Relaxed structures: Fm-3m DyH2(111) on Fd-3m Si(110)

11 cells of DyH2(111) on 6 of Si(110), with [2-31] along [1-1-1]; the film is strained by +2.4% and −4.0% in the plane and +0.4% along its normal. The learned potential PET-MAD placed the film on the substrate, for up to three pairs of terminations. DFT then relaxed up to 6 Å on each side of the interface, with the rest of the substrate held and the rest of the film rigid, and the same atoms of each slab alone.

The strained slab of Fm-3m DyH2(111) alone (44 Dy and 88 H atoms), relaxed in r2SCAN+rVV10:
132
Lattice="7.6806 5.431 0 -7.6806 10.862 0 0 0 24" pbc="T T F"
H 1.502 3.694 6.654
H 4.993 4.682 6.654
H -1.291 6.163 6.654
H 2.2 7.15 6.654
H 5.691 8.138 6.654
H -4.084 8.631 6.654
H -0.593 9.619 6.654
H 2.898 10.606 6.654
H -6.877 11.1 6.654
H -3.386 12.088 6.654
H 0.105 13.075 6.654
Dy 2.227 1.73 7.616
Dy -0.566 4.198 7.616
Dy 2.925 5.186 7.616
Dy 6.416 6.173 7.616
Dy -3.359 6.667 7.616
Dy 0.132 7.654 7.616
Dy 3.623 8.642 7.616
Dy -6.152 9.136 7.616
Dy -2.661 10.123 7.616
Dy 0.83 11.111 7.616
Dy -1.963 13.579 7.616
H 0.182 2.24 8.249
H 3.673 3.227 8.249
H -2.611 4.708 8.249
H 0.88 5.696 8.249
H 4.371 6.683 8.249
H -1.913 8.164 8.249
H 1.578 9.152 8.249
H -4.706 10.633 8.249
H -1.215 11.62 8.249
H 2.276 12.608 8.249
H -0.517 15.077 8.249
H 2.27 1.742 9.757
H -0.523 4.211 9.757
H 2.968 5.198 9.757
H 6.46 6.186 9.757
H -3.316 6.68 9.757
H 0.175 7.667 9.757
H 3.667 8.654 9.757
H -6.109 9.148 9.757
H -2.618 10.136 9.757
H 0.874 11.123 9.757
H -1.919 13.592 9.757
Dy 0.222 2.25 10.51
Dy 3.713 3.237 10.51
Dy -2.571 4.718 10.51
Dy 0.92 5.706 10.51
Dy 4.411 6.693 10.51
Dy -1.873 8.174 10.51
Dy 1.618 9.162 10.51
Dy -4.666 10.643 10.51
Dy -1.174 11.63 10.51
Dy 2.317 12.618 10.51
Dy -0.476 15.087 10.51
H -1.836 2.759 11.287
H 1.655 3.746 11.287
H 5.146 4.733 11.287
H -1.138 6.215 11.287
H 2.353 7.202 11.287
H -3.931 8.683 11.287
H -0.44 9.671 11.287
H 3.051 10.658 11.287
H -6.724 11.152 11.287
H -3.233 12.139 11.287
H 0.258 13.127 11.287
H 0.249 2.258 12.736
H 3.74 3.246 12.736
H -2.545 4.727 12.736
H 0.947 5.714 12.736
H 4.438 6.702 12.736
H -1.846 8.183 12.736
H 1.645 9.17 12.736
H -4.639 10.652 12.736
H -1.148 11.639 12.736
H 2.343 12.626 12.736
H -0.45 15.095 12.736
Dy -1.81 2.763 13.497
Dy 1.681 3.75 13.497
Dy 5.172 4.737 13.497
Dy -1.112 6.219 13.497
Dy 2.379 7.206 13.497
Dy -3.905 8.687 13.497
Dy -0.414 9.675 13.497
Dy 3.077 10.662 13.497
Dy -6.698 11.156 13.497
Dy -3.207 12.143 13.497
Dy 0.285 13.131 13.497
H 2.418 1.787 14.283
H -0.375 4.256 14.283
H 3.116 5.243 14.283
H 6.607 6.231 14.283
H -3.168 6.724 14.283
H 0.323 7.712 14.283
H 3.814 8.699 14.283
H -5.961 9.193 14.283
H -2.47 10.181 14.283
H 1.021 11.168 14.283
H -1.772 13.637 14.283
H -1.789 2.772 15.778
H 1.702 3.759 15.778
H 5.193 4.747 15.778
H -1.091 6.228 15.778
H 2.401 7.215 15.778
H -3.884 8.697 15.778
H -0.393 9.684 15.778
H 3.099 10.671 15.778
H -6.677 11.165 15.778
H -3.185 12.153 15.778
H 0.306 13.14 15.778
Dy 2.444 1.795 16.477
Dy -0.349 4.264 16.477
Dy 3.142 5.251 16.477
Dy 6.633 6.239 16.477
Dy -3.142 6.732 16.477
Dy 0.349 7.72 16.477
Dy 3.84 8.707 16.477
Dy -5.935 9.201 16.477
Dy -2.444 10.188 16.477
Dy 1.047 11.176 16.477
Dy -1.746 13.644 16.477
H 0.378 2.302 17.425
H 3.869 3.289 17.425
H -2.415 4.77 17.425
H 1.077 5.758 17.425
H 4.568 6.745 17.425
H -1.716 8.226 17.425
H 1.775 9.214 17.425
H -4.509 10.695 17.425
H -1.018 11.683 17.425
H 2.473 12.67 17.425
H -0.32 15.139 17.425
